Relaxed structures from a DFT study of the etch step (*Si)2(*SiCl)SiCl + Cl(g) → (*Si)2SiCl2 + *SiCl• (Cl• breaking the Si-Si dimer bond) on Si(100)-(2×1), with one Cl on each dimer atom

They can include metastable forms and reference structures, such as a clean host or a free molecule. Learned potentials proposed many of the starting structures, and made any amorphous part.

A slab (Cl9H16Si56), relaxed in r2SCAN+rVV10 with the first 32 atoms held:
81
Lattice="10.8715 0 0 0 10.8715 0 0 0 27.5" pbc="T T F"
H 0.805 0.805 6.004
H 6.24 0.804 6
H 1.913 1.913 6.004
H 7.35 1.914 6
H 3.523 3.523 6.004
H 8.958 3.522 6
H 4.63 4.63 6.004
H 10.068 4.632 6
H 0.804 6.24 6
H 6.241 6.241 6.004
H 1.914 7.35 6
H 7.348 7.348 6.004
H 3.522 8.958 6
H 8.959 8.959 6.004
H 4.632 10.068 6
H 10.066 10.066 6.004
Si 0 0 6.927
Si 5.436 0 6.927
Si 2.718 2.718 6.927
Si 8.154 2.718 6.927
Si 0 5.436 6.927
Si 5.436 5.436 6.927
Si 2.718 8.154 6.927
Si 8.154 8.154 6.927
Si 4.077 1.359 8.286
Si 9.513 1.359 8.286
Si 1.359 4.077 8.286
Si 6.795 4.077 8.286
Si 4.077 6.795 8.286
Si 9.513 6.795 8.286
Si 1.359 9.513 8.286
Si 6.795 9.513 8.286
Si 8.132 0.026 9.646
Si 5.457 2.706 9.64
Si 10.842 2.745 9.646
Si 8.171 5.419 9.648
Si 2.695 5.458 9.648
Si 0.029 8.129 9.639
Si 5.417 8.167 9.646
Si 2.744 10.84 9.639
Si 1.353 1.351 10.9
Si 4.085 4.087 10.928
Si 6.791 6.79 10.941
Si 9.522 9.511 10.908
Si 6.794 1.377 11.074
Si 9.509 4.085 11.089
Si 1.352 6.788 11.086
Si 4.071 9.493 11.078
Si 0.003 0 12.233
Si 2.72 2.708 12.216
Si 8.181 8.149 12.234
Si 5.421 5.447 12.284
Si 5.434 10.868 12.445
Si 8.131 2.749 12.497
Si 0.013 5.43 12.512
Si 2.71 8.136 12.499
Si 9.591 1.321 13.692
Si 3.979 1.388 13.684
Si 1.476 3.998 13.709
Si 6.888 9.474 13.668
Si 1.272 9.563 13.728
Si 6.684 4.155 13.787
Si 4.135 6.729 13.78
Si 9.433 6.849 13.755
Si 2.195 0.485 14.931
Si 0.527 2.22 14.93
Si 5.953 7.742 14.942
Si 8.663 10.402 14.915
Si 4.896 3.107 14.966
Si 7.62 5.969 14.998
Si 10.336 8.676 14.951
Si 3.424 5.057 15.332
Cl 1.623 5.596 16.291
Cl 5.58 2.266 16.715
Cl 5.492 8.612 16.749
Cl 2.665 0.022 16.878
Cl 8.231 0.021 16.86
Cl 10.831 2.618 16.864
Cl 8.235 5.486 16.9
Cl 10.746 8.35 16.939
Cl 4.648 5.469 17.027

A slab (Cl9H16Si56, net moment 1 μB), relaxed in r2SCAN+rVV10 with the first 32 atoms held:
81
Lattice="10.8715 0 0 0 10.8715 0 0 0 27.5" pbc="T T F"
H 0.805 0.805 6.004
H 6.24 0.804 6
H 1.913 1.913 6.004
H 7.35 1.914 6
H 3.523 3.523 6.004
H 8.958 3.522 6
H 4.63 4.63 6.004
H 10.068 4.632 6
H 0.804 6.24 6
H 6.241 6.241 6.004
H 1.914 7.35 6
H 7.348 7.348 6.004
H 3.522 8.958 6
H 8.959 8.959 6.004
H 4.632 10.068 6
H 10.066 10.066 6.004
Si 0 0 6.927
Si 5.436 0 6.927
Si 2.718 2.718 6.927
Si 8.154 2.718 6.927
Si 0 5.436 6.927
Si 5.436 5.436 6.927
Si 2.718 8.154 6.927
Si 8.154 8.154 6.927
Si 4.077 1.359 8.286
Si 9.513 1.359 8.286
Si 1.359 4.077 8.286
Si 6.795 4.077 8.286
Si 4.077 6.795 8.286
Si 9.513 6.795 8.286
Si 1.359 9.513 8.286
Si 6.795 9.513 8.286
Si 8.131 0.027 9.643
Si 5.454 2.707 9.641
Si 10.845 2.742 9.642
Si 8.164 5.42 9.642
Si 2.698 5.459 9.646
Si 0.034 8.128 9.637
Si 5.416 8.169 9.647
Si 2.746 10.836 9.643
Si 1.36 1.354 10.903
Si 4.088 4.094 10.932
Si 6.789 6.793 10.94
Si 9.529 9.515 10.9
Si 6.789 1.375 11.073
Si 9.497 4.079 11.071
Si 1.362 6.791 11.086
Si 4.074 9.489 11.091
Si 2.722 2.718 12.217
Si 8.181 8.16 12.22
Si 0.009 10.869 12.229
Si 5.431 5.444 12.292
Si 5.432 0.007 12.454
Si 8.137 2.738 12.486
Si 10.854 5.439 12.466
Si 2.719 8.124 12.517
Si 1.378 3.963 13.647
Si 9.58 1.3 13.691
Si 3.978 1.41 13.696
Si 9.44 6.863 13.728
Si 6.903 9.486 13.665
Si 1.288 9.572 13.724
Si 6.716 4.158 13.781
Si 4.173 6.733 13.81
Si 2.191 0.502 14.933
Si 0.49 2.206 14.921
Si 5.982 7.761 14.931
Si 10.361 8.667 14.932
Si 8.677 10.385 14.918
Si 4.95 3.107 14.977
Si 7.65 5.981 14.984
Si 3.654 5.103 15.471
Cl 1.758 5.392 16.288
Cl 5.646 2.256 16.717
Cl 5.479 8.654 16.721
Cl 2.65 0.058 16.887
Cl 10.79 2.614 16.854
Cl 8.299 5.489 16.875
Cl 10.817 8.272 16.9
Cl 8.27 10.845 16.877
Cl 4.789 5.514 17.172

A slab (Cl9H16Si56), relaxed in r2SCAN+rVV10 with the first 32 atoms held:
81
Lattice="10.8715 0 0 0 10.8715 0 0 0 27.5" pbc="T T F"
H 0.805 0.805 6.004
H 6.24 0.804 6
H 1.913 1.913 6.004
H 7.35 1.914 6
H 3.523 3.523 6.004
H 8.958 3.522 6
H 4.63 4.63 6.004
H 10.068 4.632 6
H 0.804 6.24 6
H 6.241 6.241 6.004
H 1.914 7.35 6
H 7.348 7.348 6.004
H 3.522 8.958 6
H 8.959 8.959 6.004
H 4.632 10.068 6
H 10.066 10.066 6.004
Si 0 0 6.927
Si 5.436 0 6.927
Si 2.718 2.718 6.927
Si 8.154 2.718 6.927
Si 0 5.436 6.927
Si 5.436 5.436 6.927
Si 2.718 8.154 6.927
Si 8.154 8.154 6.927
Si 4.077 1.359 8.286
Si 9.513 1.359 8.286
Si 1.359 4.077 8.286
Si 6.795 4.077 8.286
Si 4.077 6.795 8.286
Si 9.513 6.795 8.286
Si 1.359 9.513 8.286
Si 6.795 9.513 8.286
Si 8.127 0.022 9.646
Si 5.448 2.697 9.64
Si 10.858 2.736 9.646
Si 8.185 5.409 9.639
Si 2.696 5.459 9.648
Si 0.025 8.125 9.638
Si 5.409 8.184 9.646
Si 2.735 10.854 9.648
Si 1.363 1.363 10.941
Si 4.067 4.069 10.927
Si 6.803 6.801 10.9
Si 9.515 9.503 10.908
Si 6.777 1.36 11.074
Si 9.533 4.083 11.078
Si 1.365 6.802 11.086
Si 4.068 9.516 11.089
Si 5.446 5.433 12.215
Si 8.155 8.15 12.233
Si 0.005 10.845 12.234
Si 2.707 2.733 12.283
Si 8.157 2.719 12.445
Si 5.405 0.023 12.498
Si 0.018 5.445 12.499
Si 2.723 8.141 12.511
Si 9.552 1.266 13.668
Si 6.767 4.176 13.684
Si 4.157 6.679 13.706
Si 9.463 6.882 13.729
Si 6.833 9.434 13.692
Si 3.999 1.47 13.788
Si 1.425 4.019 13.78
Si 1.305 9.593 13.755
Si 0.411 2.201 14.941
Si 7.67 5.96 14.931
Si 5.934 7.626 14.931
Si 8.624 10.361 14.917
Si 2.185 0.535 14.998
Si 5.048 3.259 14.966
Si 10.35 8.69 14.951
Si 3.095 4.722 15.335
Cl 2.568 6.531 16.284
Cl 5.885 2.575 16.717
Cl 10.41 2.664 16.747
Cl 8.131 5.491 16.879
Cl 5.536 8.194 16.865
Cl 10.679 8.277 16.939
Cl 2.668 10.792 16.9
Cl 8.134 10.795 16.861
Cl 2.684 3.508 17.033

A slab (Cl9H16Si56, net moment 1 μB), relaxed in r2SCAN+rVV10 with the first 32 atoms held:
81
Lattice="10.8715 0 0 0 10.8715 0 0 0 27.5" pbc="T T F"
H 0.805 0.805 6.004
H 6.24 0.804 6
H 1.913 1.913 6.004
H 7.35 1.914 6
H 3.523 3.523 6.004
H 8.958 3.522 6
H 4.63 4.63 6.004
H 10.068 4.632 6
H 0.804 6.24 6
H 6.241 6.241 6.004
H 1.914 7.35 6
H 7.348 7.348 6.004
H 3.522 8.958 6
H 8.959 8.959 6.004
H 4.632 10.068 6
H 10.066 10.066 6.004
Si 0 0 6.927
Si 5.436 0 6.927
Si 2.718 2.718 6.927
Si 8.154 2.718 6.927
Si 0 5.436 6.927
Si 5.436 5.436 6.927
Si 2.718 8.154 6.927
Si 8.154 8.154 6.927
Si 4.077 1.359 8.286
Si 9.513 1.359 8.286
Si 1.359 4.077 8.286
Si 6.795 4.077 8.286
Si 4.077 6.795 8.286
Si 9.513 6.795 8.286
Si 1.359 9.513 8.286
Si 6.795 9.513 8.286
Si 8.126 0.023 9.643
Si 5.446 2.7 9.641
Si 10.855 2.738 9.648
Si 8.19 5.408 9.644
Si 2.695 5.455 9.646
Si 0.026 8.119 9.637
Si 5.412 8.18 9.641
Si 2.734 10.862 9.642
Si 1.361 1.365 10.941
Si 4.059 4.066 10.934
Si 6.8 6.792 10.903
Si 9.51 9.496 10.899
Si 6.778 1.365 11.073
Si 9.537 4.079 11.093
Si 1.362 6.791 11.086
Si 4.074 9.529 11.068
Si 5.433 5.433 12.22
Si 8.156 8.144 12.229
Si 10.863 10.844 12.219
Si 2.71 2.721 12.295
Si 5.416 0.015 12.485
Si 8.144 2.723 12.456
Si 0.031 5.433 12.52
Si 2.715 8.173 12.462
Si 4.191 6.784 13.643
Si 9.538 1.249 13.665
Si 6.74 4.175 13.699
Si 9.451 6.863 13.725
Si 6.855 9.445 13.691
Si 1.288 9.584 13.725
Si 3.996 1.433 13.782
Si 1.422 3.977 13.815
Si 0.39 2.168 14.93
Si 7.648 5.962 14.934
Si 5.946 7.667 14.919
Si 10.359 8.661 14.93
Si 8.642 10.346 14.918
Si 2.171 0.499 14.983
Si 5.046 3.196 14.981
Si 3.047 4.476 15.491
Cl 2.778 6.372 16.307
Cl 5.901 2.497 16.718
Cl 10.365 2.676 16.717
Cl 8.091 5.505 16.889
Cl 5.538 8.24 16.852
Cl 10.76 8.201 16.896
Cl 2.664 10.714 16.871
Cl 8.186 10.751 16.879
Cl 2.637 3.341 17.188

A slab (Cl9H16Si56, net moment 1 μB), relaxed in r2SCAN+rVV10 with the first 32 atoms held:
81
Lattice="10.8715 0 0 0 10.8715 0 0 0 27.5" pbc="T T F"
H 0.805 0.805 6.004
H 6.24 0.804 6
H 1.913 1.913 6.004
H 7.35 1.914 6
H 3.523 3.523 6.004
H 8.958 3.522 6
H 4.63 4.63 6.004
H 10.068 4.632 6
H 0.804 6.24 6
H 6.241 6.241 6.004
H 1.914 7.35 6
H 7.348 7.348 6.004
H 3.522 8.958 6
H 8.959 8.959 6.004
H 4.632 10.068 6
H 10.066 10.066 6.004
Si 0 0 6.927
Si 5.436 0 6.927
Si 2.718 2.718 6.927
Si 8.154 2.718 6.927
Si 0 5.436 6.927
Si 5.436 5.436 6.927
Si 2.718 8.154 6.927
Si 8.154 8.154 6.927
Si 4.077 1.359 8.286
Si 9.513 1.359 8.286
Si 1.359 4.077 8.286
Si 6.795 4.077 8.286
Si 4.077 6.795 8.286
Si 9.513 6.795 8.286
Si 1.359 9.513 8.286
Si 6.795 9.513 8.286
Si 8.132 0.022 9.642
Si 5.458 2.696 9.643
Si 10.849 2.741 9.643
Si 8.175 5.414 9.643
Si 2.696 5.458 9.642
Si 0.022 8.132 9.643
Si 5.414 8.175 9.644
Si 2.74 10.849 9.642
Si 1.356 1.355 10.919
Si 4.077 4.078 10.92
Si 6.795 6.795 10.924
Si 9.511 9.513 10.922
Si 6.795 1.358 11.078
Si 9.511 4.077 11.078
Si 1.361 6.794 11.077
Si 4.077 9.513 11.079
Si 10.87 -0.001 12.244
Si 2.713 2.72 12.237
Si 5.435 5.436 12.245
Si 8.152 8.157 12.245
Si 8.154 2.715 12.475
Si 0 5.437 12.472
Si 2.719 8.152 12.476
Si 5.439 10.87 12.477
Si 9.579 1.292 13.727
Si 4.002 1.422 13.716
Si 1.421 4.006 13.72
Si 6.734 4.146 13.725
Si 4.148 6.731 13.728
Si 9.449 6.864 13.72
Si 6.859 9.443 13.732
Si 1.291 9.576 13.723
Si 2.212 0.499 14.94
Si 0.504 2.212 14.943
Si 4.921 3.234 14.921
Si 3.203 4.945 14.939
Si 7.662 5.938 14.939
Si 10.367 8.658 14.942
Si 8.656 10.37 14.941
Si 5.945 7.644 14.952
Cl 5.395 2.615 16.845
Cl 8.188 5.413 16.85
Cl 8.16 0.001 16.874
Cl 0.013 2.703 16.878
Cl 2.669 5.454 16.85
Cl 5.453 8.126 16.887
Cl 10.856 8.168 16.877
Cl 2.719 10.855 16.864
Cl 5.413 4.431 18.961

A slab (Cl9H16Si56), relaxed in r2SCAN+rVV10 with the first 32 atoms held:
81
Lattice="10.8715 0 0 0 10.8715 0 0 0 27.5" pbc="T T F"
H 0.805 0.805 6.004
H 6.24 0.804 6
H 1.913 1.913 6.004
H 7.35 1.914 6
H 3.523 3.523 6.004
H 8.958 3.522 6
H 4.63 4.63 6.004
H 10.068 4.632 6
H 0.804 6.24 6
H 6.241 6.241 6.004
H 1.914 7.35 6
H 7.348 7.348 6.004
H 3.522 8.958 6
H 8.959 8.959 6.004
H 4.632 10.068 6
H 10.066 10.066 6.004
Si 0 0 6.927
Si 5.436 0 6.927
Si 2.718 2.718 6.927
Si 8.154 2.718 6.927
Si 0 5.436 6.927
Si 5.436 5.436 6.927
Si 2.718 8.154 6.927
Si 8.154 8.154 6.927
Si 4.077 1.359 8.286
Si 9.513 1.359 8.286
Si 1.359 4.077 8.286
Si 6.795 4.077 8.286
Si 4.077 6.795 8.286
Si 9.513 6.795 8.286
Si 1.359 9.513 8.286
Si 6.795 9.513 8.286
Si 8.14 0.014 9.645
Si 5.464 2.69 9.635
Si 10.862 2.731 9.636
Si 8.164 5.422 9.636
Si 2.69 5.463 9.635
Si 0.014 8.139 9.645
Si 5.422 8.164 9.636
Si 2.732 10.861 9.636
Si 1.357 1.357 10.943
Si 4.077 4.077 10.895
Si 6.797 6.797 10.943
Si 9.513 4.077 11.037
Si 4.077 9.513 11.037
Si 9.513 9.512 10.95
Si 6.799 1.355 11.071
Si 1.355 6.799 11.071
Si 2.732 2.732 12.215
Si 5.422 5.421 12.216
Si 0.004 0.003 12.266
Si 8.15 8.15 12.266
Si 8.183 2.709 12.435
Si 10.842 5.444 12.435
Si 2.71 8.183 12.435
Si 5.444 10.842 12.435
Si 9.573 1.297 13.743
Si 3.967 1.358 13.653
Si 1.358 3.967 13.653
Si 6.796 4.186 13.653
Si 4.187 6.796 13.652
Si 9.452 6.856 13.743
Si 6.857 9.452 13.743
Si 1.297 9.573 13.743
Si 5.377 2.777 14.819
Si 2.775 5.378 14.817
Si 2.201 0.503 14.93
Si 0.504 2.2 14.93
Si 7.651 5.953 14.929
Si 5.954 7.65 14.93
Si 10.357 8.667 14.929
Si 8.668 10.357 14.929
Cl 4.078 4.077 16.099
Cl 6.279 1.874 16.395
Cl 1.874 6.28 16.396
Cl 2.784 0.055 16.86
Cl 0.058 2.782 16.86
Cl 8.098 5.37 16.86
Cl 5.371 8.097 16.86
Cl 10.643 8.381 16.955
Cl 8.383 10.644 16.955

A slab (Cl9H16Si56, net moment 1 μB), relaxed in r2SCAN+rVV10 with the first 32 atoms held:
81
Lattice="10.8715 0 0 0 10.8715 0 0 0 27.5" pbc="T T F"
H 0.805 0.805 6.004
H 6.24 0.804 6
H 1.913 1.913 6.004
H 7.35 1.914 6
H 3.523 3.523 6.004
H 8.958 3.522 6
H 4.63 4.63 6.004
H 10.068 4.632 6
H 0.804 6.24 6
H 6.241 6.241 6.004
H 7.348 7.348 6.004
H 1.914 7.35 6
H 3.522 8.958 6
H 8.959 8.959 6.004
H 4.632 10.068 6
H 10.066 10.066 6.004
Si 0 0 6.927
Si 5.436 0 6.927
Si 2.718 2.718 6.927
Si 8.154 2.718 6.927
Si 0 5.436 6.927
Si 5.436 5.436 6.927
Si 2.718 8.154 6.927
Si 8.154 8.154 6.927
Si 4.077 1.359 8.286
Si 9.513 1.359 8.286
Si 1.359 4.077 8.286
Si 6.795 4.077 8.286
Si 4.077 6.795 8.286
Si 9.513 6.795 8.286
Si 1.359 9.513 8.286
Si 6.795 9.513 8.286
Si 8.135 0.019 9.646
Si 5.459 2.695 9.64
Si 10.86 2.74 9.639
Si 8.171 5.422 9.639
Si 2.692 5.462 9.647
Si 5.414 8.166 9.639
Si 2.732 10.854 9.639
Si 0.02 8.133 9.65
Si 1.363 1.365 10.935
Si 4.078 4.076 10.917
Si 6.79 6.791 10.935
Si 9.512 9.513 10.938
Si 6.795 1.359 11.075
Si 9.534 4.1 11.052
Si 1.357 6.797 11.092
Si 4.054 9.491 11.052
Si 0.005 0.004 12.261
Si 2.736 2.725 12.254
Si 5.43 5.417 12.254
Si 8.15 8.149 12.261
Si 8.187 2.742 12.426
Si 5.412 10.839 12.426
Si 10.866 5.448 12.495
Si 2.706 8.159 12.496
Si 9.574 1.331 13.705
Si 4.001 1.368 13.69
Si 1.424 3.991 13.727
Si 6.786 4.153 13.69
Si 4.164 6.729 13.726
Si 6.823 9.451 13.705
Si 9.449 6.888 13.774
Si 1.266 9.576 13.774
Si 5.205 2.949 14.875
Si 8.58 10.445 14.888
Si 2.208 0.504 14.958
Si 0.496 2.214 14.955
Si 7.649 5.946 14.958
Si 5.939 7.658 14.955
Si 10.266 8.759 14.977
Si 2.803 5.351 15.059
Cl 1.479 6.677 15.919
Cl 5.891 2.264 16.674
Cl 8.128 0.025 16.84
Cl 3.581 4.569 16.811
Cl 2.73 0.04 16.894
Cl 0.007 2.754 16.88
Cl 8.114 5.424 16.893
Cl 5.399 8.146 16.88
Cl 10.422 8.601 17.037
